Relaxed crystal structures

YNi2Al3 (P6/mmm), relaxed in PBE:
{"group": "P6/mmm", "cell": {"a": 9.039, "c": 4.069}, "sites": [["Y", "1a", 0, 0, 0], ["Y", "2d", "1/3", "2/3", 0.5], ["Al", "3f", 0.5, 0, 0], ["Ni", "6l", 0.1817, 0.3634, 0], ["Al", "6k", 0.2965, 0, 0.5]]}

YNiAl2 (Cmcm), relaxed in PBE:
{"group": "Cmcm", "cell": {"a": 4.058, "b": 10.278, "c": 6.875}, "sites": [["Y", "4c", 0, 0.4395, 0.25], ["Ni", "4c", 0, 0.7157, 0.25], ["Al", "8f", 0, 0.1586, 0.0548]]}

YNiSi2 (Cmcm), relaxed in PBE:
{"group": "Cmcm", "cell": {"a": 3.999, "b": 16.452, "c": 3.977}, "sites": [["Y", "4c", 0, 0.1056, 0.25], ["Ni", "4c", 0, 0.3221, 0.25], ["Si", "4c", 0, 0.4599, 0.25], ["Si", "4c", 0, 0.7498, 0.25]]}

YNi2Al5 (Immm), relaxed in PBE:
{"group": "Immm", "cell": {"a": 7.113, "b": 9.454, "c": 3.914}, "sites": [["Y", "2a", 0, 0, 0], ["Ni", "4h", 0, 0.2553, 0.5], ["Al", "2b", 0, 0.5, 0.5], ["Al", "8n", 0.1897, 0.3428, 0]]}

Y2MgNi2 (P4/mbm), relaxed in PBE:
{"group": "P4/mbm", "cell": {"a": 7.366, "c": 3.762}, "sites": [["Y", "4h", 0.1733, 0.6733, 0.5], ["Ni", "4g", 0.3804, 0.8804, 0], ["Mg", "2a", 0, 0, 0]]}

YSc2Ni (Pnma), relaxed in PBE:
{"group": "Pnma", "cell": {"a": 6.531, "b": 9.18, "c": 6.017}, "sites": [["Y", "4c", 0.0221, 0.25, 0.8707], ["Sc", "8d", 0.1745, 0.0644, 0.3203], ["Ni", "4c", 0.8951, 0.25, 0.426]]}

YSc5Ni2 (P21/m), relaxed in PBE:
{"group": "P2_1/m", "cell": {"a": 6.427, "b": 8.971, "c": 5.981, "beta": 89.29}, "sites": [["Y", "2e", 0.0193, 0.25, 0.8742], ["Sc", "2e", 0.5296, 0.25, 0.624], ["Sc", "4f", 0.183, 0.0645, 0.3221], ["Sc", "4f", 0.6721, 0.0595, 0.1873], ["Ni", "2e", 0.891, 0.25, 0.4353], ["Ni", "2e", 0.4072, 0.25, 0.0459]]}

YSc5Ni2 (Amm2), relaxed in PBE:
{"group": "Amm2", "cell": {"a": 9.052, "b": 3.397, "c": 11.28}, "sites": [["Y", "2a", 0, 0, 0.428], ["Sc", "2b", 0.5, 0, 0.5792], ["Sc", "4c", 0.1893, 0, 0.1426], ["Sc", "4c", 0.3257, 0, 0.8676], ["Ni", "2a", 0, 0, 0.734], ["Ni", "2b", 0.5, 0, 0.258]]}

Sc3Ni (P6322), relaxed in PBE:
{"group": "P6_322", "cell": {"a": 6.035, "c": 5.754}, "sites": [["Sc", "6g", 0.3174, 0, 0], ["Ni", "2c", "1/3", "2/3", 0.25]]}
